Relaxed structures: Fm-3m TiC(100) on Pnma CaTiO3(001)

9 cells of TiC(100) on 2 of CaTiO3(001), with [02-1] along [110]; the film is strained by +2.1% and −3.5% in the plane and +0.5% along its normal. The learned potential PET-MAD placed the film on the substrate, for up to three pairs of terminations. DFT then relaxed up to 6 Å on each side of the interface, with the rest of the substrate held and the rest of the film rigid, and the same atoms of each slab alone.

The strained slab of Fm-3m TiC(100) alone (54 C and 54 Ti atoms), relaxed in r2SCAN+rVV10:
108
Lattice="5.4441 7.62 0 -5.4441 7.62 0 0 0 24" pbc="T T F"
C -0.259 3.409 6.551
C 2.161 5.102 6.551
C -2.074 5.949 6.551
C 4.58 6.795 6.551
C 0.346 7.642 6.551
C -3.888 8.489 6.551
C 2.766 9.335 6.551
C -1.469 10.182 6.551
C 0.951 11.875 6.551
Ti -0.56 1.292 6.653
Ti 1.859 2.985 6.653
Ti -2.375 3.832 6.653
Ti 0.044 5.525 6.653
Ti -4.19 6.372 6.653
Ti 2.464 7.219 6.653
Ti -1.77 8.065 6.653
Ti 0.649 9.758 6.653
Ti -1.165 12.299 6.653
C -0.561 1.292 8.736
C 1.859 2.985 8.736
C -2.375 3.832 8.736
C 0.044 5.525 8.736
C -4.19 6.372 8.736
C 2.464 7.219 8.736
C -1.77 8.065 8.736
C 0.649 9.759 8.736
C -1.166 12.299 8.736
Ti -0.258 3.409 8.769
Ti 2.161 5.102 8.769
Ti -2.073 5.949 8.769
Ti 4.581 6.795 8.769
Ti 0.347 7.642 8.769
Ti -3.888 8.489 8.769
Ti 2.766 9.335 8.769
Ti -1.468 10.182 8.769
Ti 0.952 11.875 8.769
Ti -0.561 1.292 10.922
Ti 1.859 2.985 10.922
C -0.258 3.408 10.907
Ti -2.375 3.832 10.922
C 2.161 5.102 10.907
Ti 0.044 5.525 10.922
C -2.073 5.948 10.907
Ti -4.19 6.372 10.922
C 4.581 6.795 10.907
Ti 2.464 7.218 10.922
C 0.347 7.642 10.907
Ti -1.77 8.065 10.922
C -3.888 8.488 10.907
C 2.766 9.335 10.907
Ti 0.649 9.758 10.922
C -1.468 10.182 10.907
C 0.952 11.875 10.907
Ti -1.165 12.298 10.922
C -0.56 1.291 13.089
C 1.86 2.985 13.089
Ti -0.259 3.409 13.08
C -2.375 3.831 13.089
Ti 2.161 5.102 13.08
C 0.045 5.525 13.089
Ti -2.073 5.949 13.08
C -4.189 6.371 13.089
Ti 4.581 6.796 13.08
C 2.465 7.218 13.089
Ti 0.346 7.642 13.08
C -1.77 8.065 13.089
Ti -3.888 8.489 13.08
Ti 2.766 9.336 13.08
C 0.65 9.758 13.089
Ti -1.468 10.182 13.08
Ti 0.951 11.876 13.08
C -1.165 12.298 13.089
Ti -0.561 1.292 15.229
Ti 1.858 2.985 15.229
C -0.259 3.408 15.248
Ti -2.376 3.832 15.229
C 2.161 5.101 15.248
Ti 0.044 5.525 15.229
C -2.074 5.948 15.248
Ti -4.191 6.372 15.229
C 4.58 6.795 15.248
Ti 2.463 7.218 15.229
C 0.346 7.641 15.248
Ti -1.771 8.065 15.229
C -3.888 8.488 15.248
C 2.766 9.334 15.248
Ti 0.649 9.758 15.229
C -1.469 10.181 15.248
C 0.951 11.874 15.248
Ti -1.166 12.298 15.229
Ti -0.258 3.407 17.325
Ti 2.161 5.1 17.325
Ti -2.073 5.947 17.325
Ti 4.581 6.793 17.325
Ti 0.347 7.64 17.325
Ti -3.888 8.487 17.325
Ti 2.766 9.334 17.325
Ti -1.468 10.18 17.325
Ti 0.951 11.873 17.325
C -0.561 1.292 17.429
C 1.859 2.985 17.429
C -2.376 3.832 17.429
C 0.044 5.525 17.429
C -4.19 6.372 17.429
C 2.463 7.219 17.429
C -1.771 8.065 17.429
C 0.649 9.758 17.429
C -1.166 12.298 17.429
